Relaxed surfaces of Mo3Te3I (R-3)

Miller indices refer to the conventional cell with roughly a = 10.6 Å, c = 11.6 Å. A slab's termination, or an adsorbate's site, needn't be the most stable one. Unless it was free, the lattice is the bulk crystal's, which may come from another functional.

A (2-1-13) slab (8 I, 24 Mo and 24 Te atoms), relaxed in r2SCAN:
56
Lattice="7.2919 0 0 -0.7916 16.98 0 0 0 29.4626" pbc="T T F"
I -0.396 13.688 7.298
Te 3.115 15.213 7.377
Mo 0.838 15.718 8.793
Mo 1.908 13.302 8.885
Te 2.876 0.885 9.935
Te 5.762 16.404 9.922
Te 0.625 11.25 10.109
Mo -0.423 13.795 10.149
Mo 3.056 15.256 10.161
Te 4.169 12.641 10.274
I 6.809 3.234 10.389
Te 3.049 4.776 10.456
Mo 0.759 15.835 11.427
Mo 1.773 13.324 11.547
Mo 1.853 2.794 11.949
Mo 0.783 5.247 11.851
Te -0.573 13.943 12.906
Te 5.713 5.944 12.991
Te 2.024 7.402 12.99
I 3.069 15.379 12.962
Mo 6.812 3.347 13.21
Mo 3.01 4.8 13.224
Te 0.472 0.774 13.326
Te 4.128 2.247 13.422
I 6.018 9.783 13.431
Te 2.372 11.233 13.48
Mo 0.717 5.366 14.485
Mo 1.741 2.871 14.631
Mo 0.009 11.848 14.832
Mo 1.034 9.353 14.978
Te 6.671 3.486 15.982
I 3.024 4.936 16.031
Te 4.915 12.472 16.041
Te 1.278 13.945 16.136
Mo 6.033 9.919 16.239
Mo 2.231 11.372 16.253
Te -0.273 7.317 16.472
Te 3.33 8.775 16.471
I 5.182 16.32 16.5
Te 2.324 0.776 16.556
Mo -0.103 11.925 17.513
Mo 0.967 9.472 17.611
Mo -0.022 1.395 17.916
Mo 0.2 15.864 18.035
Te 5.993 9.943 19.006
I 2.233 11.485 19.073
Te 4.874 2.078 19.188
Mo 2.174 0.923 19.314
Mo 5.195 16.443 19.302
Te 1.126 3.468 19.353
Te 6.167 13.834 19.528
Te 2.489 15.295 19.54
Mo 7.134 1.417 20.578
Mo 0.121 15.981 20.67
Te 5.136 16.486 22.086
I 2.147 1.031 22.164

A (11-23) slab (8 I, 24 Mo and 24 Te atoms), relaxed in r2SCAN:
56
Lattice="7.2919 0 0 0.7916 16.98 0 0 0 29.4626" pbc="T T F"
I 1.946 16.43 7.287
Te 4.67 0.701 8.171
Te 2.972 12.873 8.341
Mo 4.256 15.258 8.411
Te 6.517 13.953 9.218
Mo 2.392 0.358 9.636
Mo 1.921 14.986 9.752
I 1.108 9.885 10.362
Mo 5.407 16.217 10.538
Mo 4.13 13.839 10.666
Te 0.029 0.33 10.966
Te 4.75 11.034 11.169
Te 2.13 6.311 11.4
Mo 3.393 8.702 11.458
Te 3.638 1.556 11.745
Mo 3.116 16.02 11.919
Te 1.786 13.624 12.149
Te 5.684 7.398 12.228
Mo 2.38 10.821 12.697
Mo 1.103 8.441 12.812
I 5.428 14.809 12.962
I 0.301 3.327 13.447
Mo 4.599 9.644 13.599
Mo 3.313 7.3 13.703
Te 7.294 10.696 14.081
Te 3.945 4.491 14.264
Mo 2.623 2.09 14.455
Te 2.043 16.646 14.548
Te 3.666 11.879 14.914
Mo 2.294 9.455 15.007
Te 0.972 7.054 15.199
Te 4.915 0.848 15.381
Mo 1.605 4.244 15.759
Mo 0.318 1.901 15.864
I 4.616 8.218 16.016
I 7.572 13.716 16.5
Mo 3.814 3.103 16.65
Mo 2.537 0.724 16.765
Te 6.525 4.146 17.235
Te 3.923 14.901 17.313
Mo 2.592 12.505 17.544
Te 1.279 9.988 17.718
Mo 1.524 2.843 18.004
Te 2.787 5.234 18.063
Te 0.167 0.511 18.293
Te 4.888 11.215 18.497
Mo 1.578 14.686 18.797
Mo 7.594 12.308 18.924
I 3.81 1.66 19.101
Mo 3.787 13.539 19.711
Mo 2.525 11.186 19.826
Te 6.484 14.571 20.245
Mo 1.453 13.266 21.051
Te 2.737 15.652 21.121
Te 7.539 10.843 21.291
I 3.763 12.094 22.175

A (01-12) slab (6 I, 18 Mo and 18 Te atoms), relaxed in r2SCAN:
42
Lattice="7.2919 0 0 0 10.8576 0 0 0 30.0964" pbc="T T F"
I 1.155 10.842 7.298
Te 4.669 1.431 7.796
Mo 3.465 10.031 8.709
Mo 2.391 1.515 9.299
Te 2.182 7.72 9.313
Te 5.725 9.008 9.854
Mo 1.131 10.149 10.069
Mo 4.613 0.693 10.481
Te 0.026 1.862 10.58
Te 3.636 3.259 10.991
Mo 3.335 9.308 11.272
Mo 2.319 0.893 11.861
I 0.311 5.427 12.094
Te 3.959 6.791 12.578
Te 0.984 9.52 12.752
I 4.632 0.027 13.205
Mo 2.618 4.557 13.453
Mo 1.594 6.972 14.055
Te 1.258 2.233 14.208
Te 4.914 3.609 14.689
Mo 0.314 4.743 14.822
Mo 3.812 6.114 15.274
Te 6.503 7.249 15.407
Te 2.868 8.625 15.888
Mo 2.531 3.886 16.041
Mo 1.508 6.301 16.644
I 6.786 10.83 16.892
Te 3.141 1.338 17.344
Te 0.166 4.066 17.518
I 3.814 5.431 18.003
Mo 1.806 9.965 18.235
Mo 0.791 1.549 18.824
Te 0.489 7.599 19.106
Te 4.099 8.996 19.516
Mo 6.804 10.165 19.616
Mo 2.995 0.709 20.028
Te 5.692 1.85 20.243
Te 1.943 3.138 20.784
Mo 1.734 9.342 20.797
Mo 0.66 0.827 21.387
Te 6.748 9.427 22.3
I 2.97 0.016 22.799
